Relaxed surfaces of MgGaNi2 (Fm-3m)

Miller indices refer to the conventional cell with roughly a = 5.9 Å. A slab's termination, or an adsorbate's site, needn't be the most stable one. Unless it was free, the lattice is the bulk crystal's, which may come from another functional.

A (110) slab (4 Ga, 4 Mg and 8 Ni atoms), relaxed in RPBE:
16
Lattice="4.2354 0 0 0 5.9898 0 0 0 20.6731" pbc="T T F"
Mg 0 0 6.821
Ga 0 2.995 7.055
Ni 2.118 1.664 7.324
Ni 2.118 4.326 7.324
Ni 0 1.462 9.128
Ni 0 4.528 9.128
Ga 2.118 0 9.22
Mg 2.118 2.995 9.451
Mg 0 0 11.222
Ni 2.118 1.533 11.546
Ga 0 2.995 11.453
Ni 2.118 4.457 11.546
Ni 0 1.331 13.349
Ni 0 4.659 13.349
Ga 2.118 0 13.618
Mg 2.118 2.995 13.852

A (110) slab with Cl added as an adsorbate (1 Cl, 8 Ga, 8 Mg and 16 Ni atoms), relaxed in RPBE with the first 16 atoms held:
33
Lattice="4.2354 5.9898 0 -4.2354 5.9898 0 0 0 20.6731" pbc="T T F"
Mg 0 0 5.571
Mg 0 5.99 5.571
Ga 0 2.995 5.805
Ga 0 8.985 5.805
Ni -2.118 4.326 6.074
Ni 2.118 4.326 6.074
Ni -2.118 7.654 6.074
Ni 2.118 7.654 6.074
Ni 0 1.462 7.878
Ni 0 4.528 7.878
Ni 0 7.452 7.878
Ni 0 10.518 7.878
Ga -2.118 5.99 7.97
Ga 2.118 5.99 7.97
Mg -2.118 2.995 8.201
Mg 2.118 2.995 8.201
Mg 0 0.02 9.979
Mg 0 5.97 9.979
Ga 0 2.995 10.21
Ga 0 8.985 10.164
Ni -2.113 4.414 10.313
Ni 2.113 4.414 10.313
Ni -2.122 7.566 10.313
Ni 2.122 7.566 10.313
Ni 0 7.334 12.076
Ni 0 10.635 12.076
Ni 0 1.304 12.154
Ni 0 4.685 12.154
Ga -2.118 5.99 12.302
Ga 2.118 5.99 12.302
Mg -2.026 8.985 12.644
Mg 2.026 8.985 12.644
Cl 0 2.995 14.039

A (110) slab with Cl added as an adsorbate (1 Cl, 8 Ga, 8 Mg and 16 Ni atoms), relaxed in RPBE with the first 16 atoms held:
33
Lattice="4.2354 5.9898 0 -4.2354 5.9898 0 0 0 20.6731" pbc="T T F"
Mg 0 0 5.571
Mg 0 5.99 5.571
Ga 0 2.995 5.805
Ga 0 8.985 5.805
Ni -2.118 4.326 6.074
Ni 2.118 4.326 6.074
Ni -2.118 7.654 6.074
Ni 2.118 7.654 6.074
Ni 0 1.462 7.878
Ni 0 4.528 7.878
Ni 0 7.452 7.878
Ni 0 10.518 7.878
Ga -2.118 5.99 7.97
Ga 2.118 5.99 7.97
Mg -2.118 2.995 8.201
Mg 2.118 2.995 8.201
Mg 0 0 9.962
Mg 0 5.99 9.962
Ga -0.01 2.995 10.203
Ga 0.01 8.985 10.203
Ni -2.118 4.428 10.31
Ni 2.118 7.552 10.31
Ni 2.118 4.348 10.475
Ni -2.118 7.632 10.475
Ni -0.011 1.31 12.08
Ni -0.011 4.68 12.08
Ni 0.011 7.3 12.08
Ni 0.011 10.669 12.08
Ga -2.118 5.968 12.375
Ga 2.118 6.012 12.375
Mg -2.118 2.995 12.666
Mg 2.118 2.995 12.963
Cl 2.118 2.995 15.221
